Relaxed surfaces of La9NaK10H2O18 (C2/m)

Miller indices refer to the conventional cell with roughly a = 16.4 Å, b = 18.6 Å, c = 12.9 Å, beta = 130.7°. A slab's termination, or an adsorbate's site, needn't be the most stable one. Unless it was free, the lattice is the bulk crystal's, which may come from another functional.

A (021) slab (8 H, 40 K, 36 La, 4 Na and 72 O atoms), relaxed in r2SCAN with the first 57 atoms held:
160
Lattice="13.4681 0 0 -0.2258 16.422 0 0 0 28.9848" pbc="T T F"
La 10.067 5.944 12.082
O 2.044 4.283 12.224
O 7.526 5.994 12.313
La 13.141 4.009 12.435
K 4.798 4.97 12.38
O 5.16 2.225 12.585
K 7.911 2.888 12.639
O 10.65 3.766 12.713
O 8.228 0.118 12.904
La 2.743 1.898 12.859
K 10.972 0.911 12.988
O 0.257 1.7 13.097
O 11.067 14.497 13.239
O 3.133 16.078 13.218
La 5.538 16.316 13.171
K 0.42 15.29 13.251
O 0.675 12.476 13.544
La 8.62 14.251 13.462
K 3.38 13.334 13.725
O 6.183 13.985 13.713
O 3.745 10.485 13.819
La 11.715 12.202 13.815
K 6.442 11.239 14.026
O 9.273 11.932 14.053
La 1.375 10.092 14.178
H 6.995 8.492 14.253
K 9.718 9.122 14.44
O 12.353 9.907 14.403
O 9.869 6.241 14.545
K 12.656 7.071 14.671
O 1.793 7.847 14.744
Na 4.209 8.085 14.687
O 12.985 4.216 14.941
K 2.348 5.107 14.928
La 7.423 5.907 14.861
O 5.129 5.692 15.073
O 2.498 2.255 15.249
La 10.547 3.974 15.161
K 5.279 2.84 15.395
O 8.11 3.731 15.382
La 0.204 2.04 15.461
O 5.834 0.1 15.578
Na 3.192 16.284 15.636
K 8.439 0.876 15.651
O 11.226 1.706 15.777
O 8.516 14.462 15.92
K 11.151 15.247 15.883
La 6.026 14.277 16.145
H 0.406 15.877 16.07
O 11.596 12.438 16.27
K 0.959 13.13 16.296
La 9.154 12.167 16.507
O 3.656 13.884 16.503
O 1.218 10.384 16.609
K 4.021 11.035 16.597
O 6.726 11.893 16.778
La 12.249 10.118 16.86
K 5.587 15.087 7.834
O 2.65 14.257 7.978
Na 10.245 15.806 7.986
La 0.333 14.032 8.161
O 8.051 15.62 8.24
K 8.606 13.126 8.254
O 5.79 12.362 8.405
O 11.48 13.906 8.362
La 3.42 12.185 8.498
K 11.51 10.994 8.636
O 0.904 11.93 8.713
La 6.524 10.259 8.801
K 1.224 9.113 8.905
O 8.706 10.303 8.864
K 4.089 7.01 9.011
Na 9.83 8.22 9.14
O 4.035 9.877 9.102
O 12.151 8.37 9.153
H 6.749 7.64 9.322
K 7.472 4.945 9.446
O 1.502 6.313 9.428
La 12.571 6.227 9.477
O 4.549 4.324 9.757
O 10.155 5.805 9.826
K 10.47 2.969 9.885
La 2.208 4.098 9.874
O 7.602 2.35 10.114
O 13.23 3.764 10.118
O 10.838 0.177 10.231
La 5.301 2.103 10.222
La 8.317 0.016 10.291
K 0.062 1.01 10.304
O 2.817 1.819 10.442
O 0.23 14.5 10.396
K 2.952 15.433 10.465
La 11.143 14.346 10.724
O 5.619 16.189 10.665
O 3.278 12.408 10.821
K 6.041 13.398 10.93
O 8.812 13.966 11.076
O 6.365 10.232 11.242
La 0.771 12.197 11.169
K 9.114 11.247 11.308
O 11.881 11.956 11.404
La 3.854 10.23 11.506
K 12.216 9.157 11.649
La 6.98 8.079 11.712
O 1.487 9.915 11.725
H 9.409 8.499 11.841
O 12.431 6.322 11.898
K 1.708 7.109 12.015
H 4.537 7.71 11.954
K 6.954 9.06 16.99
La 1.878 8.093 17.136
O 4.248 8.308 17.107
O 9.793 9.842 17.143
O 7.372 6.229 17.241
K 10.098 7.019 17.309
La 4.88 6.083 17.443
O 12.833 7.809 17.484
O 10.403 4.168 17.605
K 13.199 5.014 17.636
La 7.964 3.967 17.827
O 2.452 5.738 17.79
O 0.037 1.905 18.049
K 2.782 2.907 17.975
O 5.573 3.717 18.155
La 11.061 1.984 18.26
K 5.912 0.794 18.455
O 8.614 1.629 18.607
O 5.9 14.361 18.606
H 11.401 15.779 18.641
H 3.173 0.177 18.728
La 3.54 13.962 18.713
K 8.591 15.105 18.691
O 1.076 14.078 18.841
La 0.451 16.187 18.782
O 8.997 12.364 18.923
La 6.574 12.013 19.089
K 11.837 13.033 19.052
O 4.169 11.854 19.225
O 12.108 10.327 19.256
K 1.44 11.044 19.41
O 7.283 9.83 19.546
La 9.641 10.006 19.463
O 1.672 8.269 19.6
La 12.724 7.981 19.791
K 4.455 9.057 19.764
O 4.776 6.278 19.897
O 10.338 7.829 19.897
K 7.543 7.097 20.046
La 2.299 5.947 20.103
O 7.926 4.253 20.245
O -0.048 5.759 20.218
La 5.383 4.024 20.449
K 10.63 5.139 20.39
O 10.777 2.487 20.48
O 3.079 3.764 20.617
La 8.499 2.15 20.846
K 0.061 3.026 20.872
H 1.087 0.5 21.016
O 6.203 1.903 21.009
K 3.562 1.232 21.424

A (100) slab (8 H, 40 K, 36 La, 4 Na and 72 O atoms), relaxed in r2SCAN:
160
Lattice="12.8718 0 0 0 18.5666 0 0 0 28.0908" pbc="T T F"
K 2.395 3.552 8.126
K 2.348 7.402 8.119
K 11.804 9.283 8.149
K 2.348 11.165 8.119
K 2.395 15.014 8.126
K 8.517 7.131 8.151
K 5.391 9.283 8.204
K 8.517 11.435 8.151
K 11.858 5.03 8.255
K 11.858 13.536 8.255
O 1.212 5.663 9.461
O 10.736 7.361 9.521
O 1.147 9.283 9.492
O 7.566 9.283 9.513
O 10.736 11.205 9.521
O 1.212 12.903 9.461
H 1.081 1.97 9.556
H 1.081 16.597 9.556
O 7.514 1.907 9.781
O 4.278 7.57 9.76
O 4.278 10.997 9.76
O 7.514 16.66 9.781
O 4.166 3.703 9.855
O 7.549 5.683 9.886
O 7.549 12.883 9.886
O 4.166 14.864 9.855
O 4.16 0 10.006
O 10.924 0 9.964
O 10.734 3.774 9.974
O 10.734 14.793 9.974
La 0.109 0 10.625
La 6.447 0 10.682
La 9.606 1.89 10.698
La 6.435 3.73 10.718
La 6.435 14.836 10.718
La 9.606 16.676 10.698
La 12.848 7.332 10.921
La 12.848 11.234 10.921
La 3.154 5.504 11.033
La 6.391 7.398 11.038
La 9.621 9.283 10.97
La 6.391 11.168 11.038
La 3.154 13.063 11.033
La 3.312 1.869 11.119
Na 0.004 3.836 11.085
La 9.686 5.502 11.103
La 3.181 9.283 11.094
La 9.686 13.065 11.103
Na 0.004 14.731 11.085
La 3.312 16.697 11.119
O 11.812 9.283 11.948
O 8.582 0 12
O 1.909 0 12.11
O 5.386 1.88 12.122
O 8.567 3.693 12.144
O 5.348 5.607 12.139
O 5.348 12.959 12.139
O 8.567 14.873 12.144
O 5.386 16.687 12.122
H 11.902 1.753 12.237
O 2.223 3.729 12.227
O 2.049 7.427 12.165
O 8.565 7.543 12.18
O 5.327 9.283 12.222
O 8.565 11.024 12.18
O 2.049 11.14 12.165
O 2.223 14.837 12.227
H 11.902 16.813 12.237
O 11.773 5.793 12.254
O 11.773 12.773 12.254
K 7.527 1.83 13.878
K 7.527 16.736 13.878
K 10.626 0 13.973
K 1.132 1.888 13.986
K 10.789 3.808 14.045
K 0.968 5.501 14.018
K 7.44 5.475 14.046
K 0.838 9.283 14.004
K 0.968 13.066 14.018
K 7.44 13.091 14.046
K 10.789 14.758 14.045
K 1.132 16.679 13.986
K 4.519 0 14.087
K 4.389 3.782 14.073
K 4.225 7.395 14.105
K 7.603 9.283 14.117
K 4.225 11.171 14.105
K 4.389 14.784 14.073
K 10.702 7.453 14.213
K 10.702 11.114 14.213
O 6.456 3.49 15.837
O 6.456 15.076 15.837
O 0.03 0 15.869
O 9.664 1.74 15.91
O 3.308 1.856 15.926
O 3.134 5.554 15.864
O 9.662 5.59 15.947
H 6.326 7.53 15.854
H 6.326 11.036 15.854
O 3.134 13.013 15.864
O 9.662 12.977 15.947
O 3.308 16.71 15.926
O 9.664 16.826 15.91
O 0.009 3.676 15.952
O 12.843 7.404 15.969
O 3.448 9.283 15.98
O 12.843 11.163 15.969
O 0.009 14.891 15.952
O 6.417 0 16.143
O 9.646 9.283 16.091
La 2.175 0 16.996
La 8.543 3.781 16.988
Na 5.353 5.447 17.006
La 2.045 7.414 16.971
La 2.045 11.153 16.971
Na 5.353 13.119 17.006
La 8.543 14.785 16.988
La 8.607 0 17.121
La 11.838 1.885 17.053
La 2.203 3.779 17.057
La 2.203 14.787 17.057
La 11.838 16.682 17.053
La 5.381 1.951 17.17
La 5.381 16.615 17.17
La 11.794 5.553 17.373
La 8.622 7.393 17.393
La 11.782 9.283 17.409
La 8.622 11.173 17.393
La 11.794 13.013 17.373
La 5.248 9.283 17.466
O 7.495 5.51 18.117
O 1.197 9.283 18.085
O 7.305 9.283 18.127
O 7.495 13.057 18.117
O 10.68 3.6 18.205
O 1.191 5.58 18.236
O 1.191 12.986 18.236
O 10.68 14.967 18.205
O 1.079 1.713 18.331
O 10.714 7.376 18.31
O 10.714 11.19 18.31
O 1.079 16.853 18.331
H 4.276 7.314 18.535
H 4.276 11.253 18.535
O 4.21 0 18.599
O 10.663 0 18.578
O 7.493 1.922 18.57
O 4.145 3.62 18.63
O 4.145 14.947 18.63
O 7.493 16.645 18.57
K 6.371 4.253 19.836
K 6.371 14.313 19.836
K 6.424 0 19.941
K 12.838 0 19.887
K 9.712 2.152 19.939
K 9.712 16.415 19.939
K 3.009 1.882 19.972
K 2.962 5.731 19.964
K 2.962 12.835 19.964
K 3.009 16.685 19.972

A (021) slab (8 H, 40 K, 36 La, 4 Na and 72 O atoms), relaxed in r2SCAN with the first 59 atoms held:
160
Lattice="13.4681 0 0 -0.2258 16.422 0 0 0 28.9651" pbc="T T F"
O 8.674 1.631 12.048
H 3.118 0.226 12.088
H 11.465 15.844 12.244
La 0.445 16.246 12.166
O 5.909 14.439 12.284
La 3.555 14.067 12.45
K 8.658 15.218 12.39
O 9.001 12.406 12.591
K 11.754 13.093 12.747
O 1.014 14.117 12.68
La 6.629 12.132 12.803
O 12.116 10.348 12.953
K 1.399 11.012 13.006
O 4.138 11.889 13.08
La 9.699 10.021 13.226
O 1.717 8.241 13.272
K 4.461 9.034 13.356
La 12.72 8.017 13.539
O 7.213 9.823 13.465
O 4.781 6.198 13.607
K 7.602 6.991 13.618
O 10.315 7.779 13.585
La 2.334 5.952 13.829
O 7.857 4.177 13.912
K 10.562 5.035 14.092
O 13.365 5.686 14.08
O 10.927 2.186 14.187
La 5.429 3.903 14.183
K 0.157 2.94 14.394
O 2.987 3.633 14.42
La 8.557 1.793 14.545
H 0.709 0.193 14.62
K 3.432 0.823 14.807
O 6.067 1.608 14.77
O 3.357 14.364 14.912
K 6.145 15.194 15.039
O 8.75 15.97 15.112
Na 11.165 16.208 15.054
La 0.911 14.03 15.229
O 6.473 12.339 15.308
K 9.305 13.231 15.295
O 12.086 13.815 15.441
La 4.036 12.097 15.529
O 9.454 10.378 15.616
O 1.598 11.854 15.749
La 7.16 10.163 15.828
K 12.235 10.963 15.762
O 12.79 8.223 15.945
Na 10.375 7.985 16.003
K 1.927 8.999 16.019
O 4.715 9.829 16.145
O 2.23 6.163 16.287
K 4.865 6.948 16.25
H 7.588 7.578 16.437
La 13.209 5.978 16.512
O 5.31 4.139 16.637
K 8.141 4.831 16.663
La 2.868 3.868 16.874
O 10.838 5.585 16.871
La 1.043 9.754 7.771
H 6.848 8.287 7.885
K 9.805 8.765 7.925
O 12.446 9.411 8.084
O 1.9 7.852 8.302
O 9.824 6.121 8.393
K 12.672 6.78 8.425
Na 4.379 7.711 8.406
La 7.443 5.817 8.53
K 2.394 4.953 8.56
O 12.97 4.142 8.8
O 5.135 5.558 8.81
La 10.564 3.939 8.876
K 5.23 2.716 8.998
O 8.135 3.661 9.075
La 0.248 2.039 9.172
O 2.431 2.163 9.163
K 8.394 0.845 9.274
O 11.211 1.661 9.445
K 11.054 15.21 9.41
O 5.839 0.095 9.539
Na 3.288 16.418 9.544
H 0.296 15.841 9.717
O 8.479 14.464 9.778
O 1.235 10.419 9.879
La 6.047 14.377 9.857
K 0.918 13.199 9.956
O 11.535 12.436 10.149
La 9.155 12.285 10.249
O 3.66 13.872 10.168
K 4.106 11.125 10.264
La 12.142 10.176 10.456
O 6.752 11.936 10.459
K 7.007 9.149 10.564
O 9.801 9.884 10.605
O 4.246 8.302 10.693
O 7.379 6.208 10.788
La 1.883 8.049 10.835
K 10.103 7.021 10.989
La 4.911 6.023 11.136
O 12.933 7.847 11.055
O 10.454 4.152 11.192
O 2.46 5.777 11.34
K 13.187 5.016 11.389
La 7.943 3.884 11.529
O 0.092 1.968 11.594
K 2.836 2.971 11.653
O 5.572 3.678 11.747
La 11.022 1.949 11.88
K 5.93 0.852 12.057
O 8.389 2.097 16.947
K 11.196 2.709 16.964
O 0.433 3.594 17.147
La 5.982 1.836 17.233
K 0.676 0.761 17.381
O 11.43 0.01 17.456
O 3.505 1.567 17.476
O 0.806 14.439 17.523
La 8.818 16.19 17.525
K 3.56 15.074 17.734
La 11.875 14.208 17.803
O 6.312 15.954 17.847
O 3.867 12.318 17.956
O 7.237 9.945 18.242
K 6.598 12.969 18.235
O 9.419 13.914 18.173
La 1.477 11.989 18.345
K 9.763 11.072 18.44
O 2.084 9.732 18.584
O 12.446 11.798 18.612
K 12.916 8.948 18.658
La 4.459 10.06 18.708
O 13.081 6.121 18.938
H 5.158 7.425 18.968
La 7.604 7.921 18.978
H 10.096 8.284 19.021
La 10.725 5.694 19.092
K 2.294 6.969 19.113
O 8.276 5.808 19.194
O 2.721 4.095 19.261
K 5.514 4.752 19.435
La 0.308 3.763 19.466
O 5.804 2.074 19.607
O 11.368 3.59 19.592
La 3.357 1.724 19.815
K 8.614 2.765 19.784
O 8.851 0.083 19.933
O 0.988 1.601 19.909
K 11.672 0.815 20.106
La 6.178 16.109 20.169
O 11.786 14.437 20.293
O 3.815 15.998 20.273
K 1.058 15.271 20.418
O 1.129 12.678 20.526
La 9.291 14.205 20.506
O 5.12 10.726 20.596
O 6.975 14.006 20.698
La 12.353 12.316 20.843
K 3.937 12.993 20.939
O 10.024 12.099 21.012
K 7.316 11.439 21.498

A (20-1) slab (8 H, 40 K, 36 La, 4 Na and 72 O atoms), relaxed in r2SCAN with the first 78 atoms held:
160
Lattice="13.4681 0 0 -0.6704 13.4514 0 0 0 32.0712" pbc="T T F"
O 11.151 2.204 12.683
O 0.23 4.93 12.68
O 2.818 7.589 12.711
O 5.358 10.259 12.711
O 7.886 12.976 12.68
La 8.709 1.963 12.95
La 11.27 4.655 12.95
La 0.327 7.309 12.95
La 2.921 10.035 12.95
La 5.514 12.761 12.95
O 6.281 1.689 13.221
O 8.828 4.414 13.218
O 11.424 7.094 13.221
O 0.483 9.811 13.19
O 3.023 12.481 13.19
K 5.998 4.432 13.91
K 8.67 7.24 13.91
K 3.577 1.858 14.081
K 11.12 9.787 14.081
K 0.284 12.543 14.068
O 0.773 1.838 14.732
O 3.301 4.629 14.667
O 8.339 9.924 14.667
O 11.001 12.588 14.732
La 3.401 6.93 14.88
O 5.942 7.16 14.933
La 6.045 9.71 14.88
La 11.804 1.583 14.994
La 0.93 4.265 15.056
La 8.584 12.31 15.056
O 9.358 1.357 15.237
O 11.908 4.038 15.237
O 3.599 9.389 15.209
O 1.047 6.76 15.25
O 6.098 12.069 15.25
K 6.536 1.358 16.03
K 9.274 3.991 16.022
K 11.766 6.855 16.03
K 0.812 9.504 16.041
K 3.345 12.167 16.041
H 6.551 4.169 16.654
H 8.959 6.701 16.654
O 3.823 1.315 16.818
O 11.675 9.567 16.818
O 0.602 12.241 16.835
La 1.419 1.265 17.055
Na 3.764 3.73 17.055
La 6.512 6.618 17.055
Na 9.259 9.506 17.055
La 11.605 11.971 17.055
O 12.422 0.995 17.276
O 1.348 3.669 17.292
O 9.2 11.922 17.292
H 4.064 6.535 17.456
H 6.473 9.067 17.456
K 9.678 1.069 18.07
K 12.212 3.732 18.07
K 1.257 6.381 18.08
K 3.75 9.246 18.089
K 6.487 11.878 18.08
O 6.925 1.168 18.861
O 9.424 3.848 18.901
O 11.976 6.477 18.861
O 1.115 9.199 18.873
O 3.666 11.88 18.873
La 4.439 0.926 19.055
La 12.093 8.971 19.055
La 1.219 11.653 19.116
La 6.978 3.527 19.231
O 7.081 6.077 19.177
La 9.622 6.306 19.231
O 2.023 0.649 19.379
O 4.684 3.312 19.443
O 9.723 8.608 19.443
O 12.25 11.399 19.379
K 12.739 0.693 20.043
K 1.903 3.45 20.03
K 9.447 11.378 20.03
K 7.484 3.274 7.744
K 12.283 8.504 7.685
H 12.488 11.043 8.399
H 2.24 0.546 8.545
O 5.186 3.139 8.712
O 7.422 5.649 8.719
O 10.079 8.322 8.716
La 12.786 13.43 8.825
La 7.651 8.161 8.889
Na 2.873 2.897 9.014
La 4.955 5.494 9.018
H 13.261 2.36 9.174
Na 9.936 10.581 9.192
H 10.341 13.422 9.153
O 5.3 7.84 9.307
O 7.635 10.385 9.346
O 2.713 5.28 9.363
K 5.02 10.5 9.747
K 0.119 5.225 9.829
K 2.554 7.929 9.841
K 7.45 13.026 9.784
K 10.717 2.656 9.939
O 8.099 2.57 10.608
O -0.24 8.001 10.574
O 10.646 5.245 10.74
O 4.831 13.268 10.706
La 5.623 2.349 10.793
La 8.172 5.051 10.838
La 10.713 7.701 10.817
O 2.215 10.685 10.761
O -0.2 12.959 10.771
La 2.539 13.121 10.908
La -0.196 10.308 10.977
O 8.311 7.489 11.146
O 5.725 4.796 11.224
O 3.244 1.932 11.296
O 11.016 10.147 11.334
K 0.547 2.201 11.93
K 2.969 4.729 11.901
K 5.601 7.547 11.891
K 8.159 10.226 11.889
K 10.593 12.824 11.953
K 4.312 5.983 20.089
K 7.034 8.796 20.062
O 12.545 3.438 20.901
O 4.215 8.824 20.898
O 6.759 11.498 20.931
O 9.962 0.77 21.02
O 1.627 6.135 20.995
La 7.524 0.534 21.212
La 10.092 3.204 21.192
La 12.663 5.928 21.205
La 1.682 8.605 21.179
La 4.3 11.292 21.155
O 7.64 2.992 21.385
O 12.784 8.323 21.371
O 10.192 5.67 21.513
O 1.884 11.031 21.538
O 5.132 0.242 21.577
K 2.299 0.39 22.092
K 12.449 11.15 22.129
K 4.828 3.095 22.218
K 7.394 5.721 22.237
K 10.074 8.492 22.208
O 7.245 8.481 22.743
O 12.961 0.386 22.786
O 2.155 3.188 22.794
O 4.621 5.82 22.769
O 9.756 11.235 22.796
La 13.296 2.731 22.981
La 4.902 8.137 23
La 7.48 10.824 23.048
La 10.627 0.149 23.148
La 2.262 5.534 23.159
O 10.908 2.599 23.379
O -0.16 5.128 23.38
O 2.539 7.974 23.383
O 7.507 13.206 23.394
O 4.946 10.657 23.454
K 10.872 5.034 24.246
K 2.366 10.376 24.177
K 5.1 13.227 24.204

A (110) slab (4 H, 20 K, 18 La, 2 Na and 36 O atoms), relaxed in r2SCAN with the first 32 atoms held:
80
Lattice="12.3941 0 0 5.5634 11.6074 0 0 0 26.4668" pbc="T T F"
O 13.934 5.192 11.387
La 12.357 7.155 11.449
O 10.857 9.023 11.441
O 7.992 3.401 11.469
H 16.893 10.936 11.492
Na 9.408 1.431 11.574
K 3.477 3.154 11.997
K 6.2 8.777 12.034
O 11.25 3.053 12.41
La 9.591 4.827 12.442
O 13.966 8.779 12.388
La 12.444 10.767 12.449
O 5.287 1.027 12.456
O 8.082 6.828 12.5
K 0.617 0.96 13.046
K 3.438 6.683 12.97
La 6.86 2.653 13.468
O 5.315 4.603 13.534
O 11.176 6.571 13.451
La 9.614 8.469 13.489
O 8.065 10.392 13.503
O 8.264 0.689 13.582
K 13.024 4.521 14.131
K 15.749 10.279 14.052
La 4.045 0.449 14.504
O 2.495 2.365 14.532
O 8.387 4.3 14.515
La 6.837 6.216 14.542
O 11.135 10.117 14.486
O 5.31 8.156 14.56
K 10.251 2.145 14.915
K 13.09 7.994 14.994
K 8.922 0.377 8.043
La 3.052 2.307 8.487
O 13.827 4.07 8.559
O 16.358 10.527 8.572
O 4.409 0.612 8.663
K 11.548 10.011 8.952
H 10.76 1.944 9.148
K 9.114 3.985 9.09
La 15.122 5.821 9.419
La 5.673 11.366 9.395
O 4.267 3.869 9.502
O 13.639 7.735 9.476
H 7.282 9.589 9.687
K 6.228 1.845 10.031
K 9.026 7.623 10.054
O 1.433 1.522 10.173
La 15.093 9.278 10.32
O 13.511 11.193 10.314
La 12.429 3.606 10.407
O 10.753 5.441 10.409
O 4.1 7.365 10.527
K 6.004 5.391 10.995
K 9.042 11.223 10.958
O 8.44 7.898 15.486
O 12.089 0.08 15.626
O 5.583 2.053 15.612
La 3.981 4.067 15.594
O 14.96 6.023 15.55
La 6.888 9.779 15.656
K 10.273 5.743 15.896
K 13.09 11.571 16.044
O 5.551 5.647 16.438
La 4.077 7.603 16.503
O 15.043 9.576 16.456
O 8.451 11.464 16.547
La 1.29 1.774 16.628
O 11.92 3.596 16.627
K 7.324 3.55 16.962
K 10.123 9.146 17.072
Na 13.628 5.159 17.276
O 5.433 9.297 17.447
O 9.358 1.692 17.544
O 2.766 3.277 17.461
La 16.423 11.083 17.502
H 11.865 6.882 17.645
K 4.383 1.446 18.105
La 10.85 2.977 18.432
O 12.161 1.316 18.527
